Relaxed structures: Fm-3m CaO(100) on Pnma SrGd2O4(001)

3 cells of CaO(100) on 1 of SrGd2O4(001), with [011] along [010]; the film is strained by +1.8% and −1.1% in the plane and +0.1% along its normal. The learned potential PET-MAD placed the film on the substrate, for up to three pairs of terminations. DFT then relaxed up to 6 Å on each side of the interface, with the rest of the substrate held and the rest of the film rigid, and the same atoms of each slab alone.

The interface (24 Ca, 16 Gd, 56 O and 8 Sr atoms), relaxed in r2SCAN+rVV10:
104
Lattice="3.4505 0 0 0 10.0542 0 0 0 56" pbc="T T F"
O 0.864 5.298 7.439
O 2.588 2.175 8.068
Sr 0.863 7.497 8.199
Gd 2.589 4.376 8.364
Gd 0.863 0.983 8.564
O 2.588 9.358 8.66
O 2.588 6.479 9.682
O 0.862 3.813 10.049
O 0.863 0.709 10.7
Gd 0.862 5.779 11.13
Gd 2.588 9.222 11.085
Sr 2.587 2.591 11.465
O 0.863 7.955 11.893
O 2.588 5.135 12.331
O 2.588 0.107 13.128
O 0.863 2.873 13.573
Sr 2.588 7.541 13.934
Gd 0.863 0.748 14.376
Gd 2.588 4.195 14.398
O 0.863 5.755 14.774
O 0.863 8.743 15.508
O 2.588 1.311 15.941
O 2.588 4.299 16.675
Gd 0.863 5.859 17.051
Gd 2.588 9.307 17.072
Sr 0.863 2.513 17.515
O 2.588 7.181 17.875
O 0.863 9.947 18.321
O 0.863 4.92 19.118
O 2.588 2.154 19.564
Sr 0.863 7.54 19.924
Gd 0.863 0.832 20.388
Gd 2.588 4.28 20.367
O 2.588 9.326 20.764
O 2.588 6.338 21.498
O 0.863 3.716 21.931
O 0.863 0.728 22.665
Gd 2.588 9.222 23.041
Gd 0.863 5.775 23.063
Sr 2.588 2.514 23.505
O 0.863 7.9 23.866
O 2.588 5.135 24.311
O 2.621 0.2 24.996
O 0.841 2.962 25.44
Sr 2.619 7.494 25.911
Gd 0.904 0.818 26.203
Gd 2.539 4.139 26.411
O 0.793 5.615 26.957
O 0.954 8.821 27.252
O 2.62 1.618 27.625
Gd 2.787 9.342 28.841
O 2.433 4.294 29.219
Sr 0.756 2.475 29.298
Gd 0.692 5.892 29.269
O 2.426 7.29 29.557
O 1.105 0.246 29.817
O 0.547 5.688 31.71
Ca 2.06 0.59 31.936
O 0.473 2.425 31.854
Ca 2.267 4.063 31.891
Ca 2.163 7.45 31.92
O 0.344 8.999 32.145
O 2.142 0.705 34.316
Ca 0.44 2.35 34.272
O 2.186 4.048 34.252
Ca 0.461 5.712 34.294
O 2.165 7.325 34.324
Ca 0.416 9.047 34.351
Ca 2.161 0.674 36.687
O 0.436 2.35 36.687
Ca 2.161 4.025 36.687
O 0.436 5.701 36.687
Ca 2.161 7.377 36.687
O 0.436 9.053 36.687
O 2.161 0.674 39.086
Ca 0.436 2.35 39.086
O 2.161 4.025 39.086
Ca 0.436 5.701 39.086
O 2.161 7.377 39.086
Ca 0.436 9.053 39.086
Ca 2.161 0.674 41.483
O 0.436 2.35 41.483
Ca 2.161 4.025 41.483
O 0.436 5.701 41.483
Ca 2.161 7.377 41.483
O 0.436 9.053 41.483
O 2.161 0.674 43.882
Ca 0.436 2.35 43.882
O 2.161 4.025 43.882
Ca 0.436 5.701 43.882
O 2.161 7.377 43.882
Ca 0.436 9.053 43.882
Ca 2.162 0.673 46.269
O 0.435 2.35 46.259
Ca 2.162 4.025 46.269
O 0.435 5.701 46.259
Ca 2.162 7.376 46.269
O 0.435 9.052 46.259
O 2.161 0.671 48.599
Ca 0.437 2.347 48.629
O 2.161 4.023 48.599
Ca 0.437 5.698 48.629
O 2.161 7.374 48.599
Ca 0.437 9.05 48.629

The strained slab of Fm-3m CaO(100) alone (24 Ca and 24 O atoms), relaxed in r2SCAN+rVV10:
48
Lattice="3.4505 0 0 0 10.0542 0 0 0 30.24" pbc="T T F"
Ca 2.178 0.648 6.786
O 0.452 2.324 6.806
Ca 2.178 4 6.786
O 0.452 5.675 6.806
Ca 2.178 7.351 6.786
O 0.452 9.027 6.806
O 2.178 0.649 9.131
Ca 0.453 2.324 9.14
O 2.178 4 9.131
Ca 0.453 5.676 9.14
O 2.178 7.351 9.131
Ca 0.453 9.027 9.14
Ca 2.178 0.649 11.524
O 0.453 2.325 11.524
Ca 2.178 4.001 11.524
O 0.453 5.676 11.524
Ca 2.178 7.352 11.524
O 0.453 9.028 11.524
O 2.178 0.649 13.922
Ca 0.453 2.325 13.922
O 2.178 4.001 13.922
Ca 0.453 5.676 13.922
O 2.178 7.352 13.922
Ca 0.453 9.028 13.922
Ca 2.178 0.649 16.32
O 0.453 2.325 16.32
Ca 2.178 4.001 16.32
O 0.453 5.676 16.32
Ca 2.178 7.352 16.32
O 0.453 9.028 16.32
O 2.178 0.649 18.718
Ca 0.453 2.325 18.718
O 2.178 4.001 18.718
Ca 0.453 5.676 18.718
O 2.178 7.352 18.718
Ca 0.453 9.028 18.718
Ca 2.179 0.648 21.105
O 0.451 2.325 21.095
Ca 2.179 4 21.105
O 0.451 5.676 21.095
Ca 2.179 7.351 21.105
O 0.451 9.028 21.095
O 2.177 0.647 23.434
O 2.177 3.998 23.434
O 2.177 7.349 23.434
Ca 0.453 2.322 23.465
Ca 0.453 5.674 23.465
Ca 0.453 9.025 23.465
